Relaxed structures from a DFT study of Al(CH2CHCH2)(CH3) adsorbed on Al/Ir-terminated IrAl(110)

They can include metastable forms and reference structures, such as a clean host or a free molecule. Learned potentials proposed many of the starting structures, and made any amorphous part.

A slab (Al33C4H8Ir32), relaxed in rev-vdW-DF2 with the first 32 atoms held:
77
Lattice="10.4141 0 0 -3.4714 9.8185 0 0 0 25" pbc="T T F"
Ir 0.868 1.227 6
Al 3.471 1.227 6
Ir 6.075 1.227 6
Al 8.678 1.227 6
Al 0 3.682 6
Ir 2.603 3.682 6
Al 5.207 3.682 6
Ir 7.81 3.682 6
Ir -0.868 6.136 6
Al 1.736 6.136 6
Ir 4.339 6.136 6
Al 6.943 6.136 6
Al -1.736 8.591 6
Ir 0.868 8.591 6
Al 3.471 8.591 6
Ir 6.075 8.591 6
Al 0 0 8.126
Ir 2.603 0 8.126
Al 5.207 0 8.126
Ir 7.81 0 8.126
Ir -0.868 2.455 8.126
Al 1.736 2.455 8.126
Ir 4.339 2.455 8.126
Al 6.943 2.455 8.126
Al -1.736 4.909 8.126
Ir 0.868 4.909 8.126
Al 3.471 4.909 8.126
Ir 6.075 4.909 8.126
Ir -2.603 7.364 8.126
Al 0 7.364 8.126
Ir 2.603 7.364 8.126
Al 5.207 7.364 8.126
Ir 0.831 1.248 10.226
Ir 6.074 1.224 10.199
Ir 2.611 3.679 10.192
Al 5.207 3.671 10.25
Ir 7.844 3.668 10.24
Ir -0.874 6.139 10.214
Al 1.748 6.149 10.247
Ir 4.352 6.126 10.194
Ir 0.864 8.594 10.195
Ir 6.082 8.588 10.203
Al 3.466 1.223 10.276
Al 8.673 1.222 10.3
Al 0.008 3.688 10.303
Al 6.948 6.136 10.307
Al -1.732 8.596 10.257
Al 3.466 8.581 10.258
Ir 4.345 2.47 12.274
Ir 6.065 4.894 12.321
Ir 0.942 4.965 12.257
Ir -2.598 7.363 12.35
Ir 2.593 7.362 12.276
Ir -0.894 9.804 12.269
Ir 4.298 9.782 12.274
Ir -0.854 2.448 12.435
Al 1.768 2.465 12.433
Al 6.924 2.456 12.443
Al -1.655 4.908 12.532
Al 5.177 7.354 12.475
Al 1.703 9.804 12.519
Al 6.925 9.775 12.472
Al 3.512 4.939 12.581
Al -0.005 7.379 12.552
Al 7.193 5.878 14.366
C 8.848 3.03 14.49
C -0.394 2.208 14.572
H 7.909 2.516 14.743
C -1.587 4.499 14.827
H 9.9 1.18 14.928
H 0.532 2.683 14.913
H -0.562 4.907 14.872
H 8.416 4.602 15.853
H 5.64 7.202 15.935
C 6.472 6.496 16.085
H 6.09 5.654 16.686
H 7.246 7.011 16.678

A slab (Al33C4H8Ir32), relaxed in rev-vdW-DF2 with the first 32 atoms held:
77
Lattice="10.4141 0 0 -3.4714 9.8185 0 0 0 25" pbc="T T F"
Ir 0.868 1.227 6
Al 3.471 1.227 6
Ir 6.075 1.227 6
Al 8.678 1.227 6
Al 0 3.682 6
Ir 2.603 3.682 6
Al 5.207 3.682 6
Ir 7.81 3.682 6
Ir -0.868 6.136 6
Al 1.736 6.136 6
Ir 4.339 6.136 6
Al 6.943 6.136 6
Al -1.736 8.591 6
Ir 0.868 8.591 6
Al 3.471 8.591 6
Ir 6.075 8.591 6
Al 0 0 8.126
Ir 2.603 0 8.126
Al 5.207 0 8.126
Ir 7.81 0 8.126
Ir -0.868 2.455 8.126
Al 1.736 2.455 8.126
Ir 4.339 2.455 8.126
Al 6.943 2.455 8.126
Al -1.736 4.909 8.126
Ir 0.868 4.909 8.126
Al 3.471 4.909 8.126
Ir 6.075 4.909 8.126
Ir -2.603 7.364 8.126
Al 0 7.364 8.126
Ir 2.603 7.364 8.126
Al 5.207 7.364 8.126
Ir 0.876 1.223 10.196
Ir 6.061 1.234 10.21
Ir 2.605 3.669 10.2
Ir 7.79 3.7 10.203
Ir -0.872 6.136 10.198
Ir 4.322 6.15 10.212
Ir 0.907 8.569 10.22
Ir 6.076 8.592 10.199
Al 3.471 1.217 10.274
Al 8.685 1.236 10.266
Al -0.013 3.671 10.258
Al 5.201 3.681 10.306
Al 1.726 6.129 10.298
Al 6.945 6.15 10.264
Al -1.727 8.594 10.278
Al 3.479 8.599 10.306
Ir 2.622 0.004 12.28
Ir 7.849 0.029 12.28
Ir -0.853 2.458 12.279
Ir 0.813 4.861 12.27
Ir 6.059 4.925 12.345
Ir 7.806 7.36 12.283
Ir 4.337 2.471 12.371
Al 3.421 4.912 12.38
Ir 2.602 7.373 12.421
Al 0.025 0.018 12.524
Al 5.223 0.04 12.501
Al 6.984 2.456 12.456
Al -0.023 7.35 12.453
Al 5.219 7.367 12.474
Al 1.743 2.439 12.563
Al 8.638 4.886 12.571
Al 5.135 3.808 14.408
C 2.735 7.315 14.652
H 1.718 5.434 14.937
H 1.813 7.845 14.923
C 2.695 5.929 15.036
H 3.617 7.859 15.008
C 3.744 5.166 15.548
H 6.878 2.378 15.668
H 4.613 5.713 15.938
C 6.051 3.037 15.977
H 3.445 4.28 16.124
H 5.355 2.434 16.583
H 6.472 3.823 16.625

A slab (Al33C4H8Ir32), relaxed in rev-vdW-DF2 with the first 32 atoms held:
77
Lattice="10.4141 0 0 -3.4714 9.8185 0 0 0 25" pbc="T T F"
Ir 0.868 1.227 6
Al 3.471 1.227 6
Ir 6.075 1.227 6
Al 8.678 1.227 6
Al 0 3.682 6
Ir 2.603 3.682 6
Al 5.207 3.682 6
Ir 7.81 3.682 6
Ir -0.868 6.136 6
Al 1.736 6.136 6
Ir 4.339 6.136 6
Al 6.943 6.136 6
Al -1.736 8.591 6
Ir 0.868 8.591 6
Al 3.471 8.591 6
Ir 6.075 8.591 6
Al 0 0 8.126
Ir 2.603 0 8.126
Al 5.207 0 8.126
Ir 7.81 0 8.126
Ir -0.868 2.455 8.126
Al 1.736 2.455 8.126
Ir 4.339 2.455 8.126
Al 6.943 2.455 8.126
Al -1.736 4.909 8.126
Ir 0.868 4.909 8.126
Al 3.471 4.909 8.126
Ir 6.075 4.909 8.126
Ir -2.603 7.364 8.126
Al 0 7.364 8.126
Ir 2.603 7.364 8.126
Al 5.207 7.364 8.126
Ir 0.866 1.232 10.198
Ir 6.081 1.221 10.196
Ir 2.58 3.695 10.203
Ir 7.811 3.68 10.199
Ir -0.886 6.148 10.212
Ir 4.328 6.147 10.21
Ir 0.88 8.594 10.2
Ir 6.11 8.561 10.22
Al 3.478 1.243 10.258
Al 8.679 1.218 10.278
Al -0.012 3.675 10.264
Al 5.201 3.672 10.266
Al 1.734 6.143 10.306
Al 6.938 6.127 10.306
Al -1.732 8.603 10.299
Al 3.481 8.595 10.274
Ir 2.63 0.068 12.27
Ir 4.34 2.439 12.279
Ir -0.865 2.46 12.283
Ir 0.847 4.919 12.345
Ir 6.06 4.863 12.28
Ir 4.341 9.799 12.28
Al -0.02 7.411 12.38
Ir 2.588 7.36 12.371
Ir 7.802 7.362 12.421
Al 0.005 0.026 12.453
Al 6.935 2.425 12.524
Al 3.484 4.869 12.456
Al 8.68 4.897 12.474
Al 5.175 7.336 12.501
Al 1.744 2.501 12.571
Al 1.753 9.817 12.563
Al 1.593 6.163 14.408
C -2.513 7.254 14.652
H 7.093 7.945 14.924
H -1.08 8.84 14.938
H 7.683 6.24 15.007
C -1.22 7.755 15.037
C -0.15 7.021 15.549
H 3.497 4.957 15.667
H -0.375 6.019 15.939
C 2.63 5.562 15.975
H 0.585 7.598 16.124
H 3.014 6.424 16.545
H 2.019 4.949 16.659

A slab (Al33C4H8Ir32), relaxed in rev-vdW-DF2 with the first 32 atoms held:
77
Lattice="10.4141 0 0 -3.4714 9.8185 0 0 0 25" pbc="T T F"
Ir 0.868 1.227 6
Al 3.471 1.227 6
Ir 6.075 1.227 6
Al 8.678 1.227 6
Al 0 3.682 6
Ir 2.603 3.682 6
Al 5.207 3.682 6
Ir 7.81 3.682 6
Ir -0.868 6.136 6
Al 1.736 6.136 6
Ir 4.339 6.136 6
Al 6.943 6.136 6
Al -1.736 8.591 6
Ir 0.868 8.591 6
Al 3.471 8.591 6
Ir 6.075 8.591 6
Al 0 0 8.126
Ir 2.603 0 8.126
Al 5.207 0 8.126
Ir 7.81 0 8.126
Ir -0.868 2.455 8.126
Al 1.736 2.455 8.126
Ir 4.339 2.455 8.126
Al 6.943 2.455 8.126
Al -1.736 4.909 8.126
Ir 0.868 4.909 8.126
Al 3.471 4.909 8.126
Ir 6.075 4.909 8.126
Ir -2.603 7.364 8.126
Al 0 7.364 8.126
Ir 2.603 7.364 8.126
Al 5.207 7.364 8.126
Ir 0.864 1.233 10.192
Ir 6.112 1.201 10.232
Ir 2.602 3.682 10.197
Ir 7.811 3.682 10.193
Ir -0.87 6.136 10.196
Ir 4.316 6.15 10.203
Ir 0.886 8.575 10.203
Ir 6.039 8.62 10.229
Al 3.474 1.226 10.273
Al 8.681 1.236 10.311
Al 0.002 3.687 10.255
Al 5.204 3.684 10.267
Al 1.724 6.12 10.275
Al 6.936 6.139 10.272
Al -1.735 8.591 10.266
Al 3.478 8.598 10.332
Ir -0.836 2.513 12.275
Ir 4.346 2.462 12.274
Ir 0.848 4.885 12.275
Ir 6.067 4.905 12.275
Ir 7.799 7.377 12.271
Ir -0.875 9.815 12.273
Al 0.028 0.021 12.44
Ir 2.58 7.335 12.364
Al 1.703 9.816 12.446
Ir 7.824 0.04 12.486
Al 1.757 2.452 12.539
Al 6.946 2.494 12.459
Al 3.467 4.905 12.528
Al 8.661 4.935 12.536
Al 5.191 7.326 12.451
Al -0.018 7.363 12.491
C 5.15 9.606 14.537
C 7.35 0.428 14.671
H 9.518 0.382 14.755
H 7.399 1.513 14.847
Al 2.352 7.652 14.766
H 5.239 8.573 14.896
H 5.276 0.282 15.262
C 2.749 9.528 15.365
H 1.229 5.533 15.73
C 1.831 6.354 16.149
H 2.967 9.536 16.452
H 2.735 5.898 16.593
H 1.268 6.82 16.973
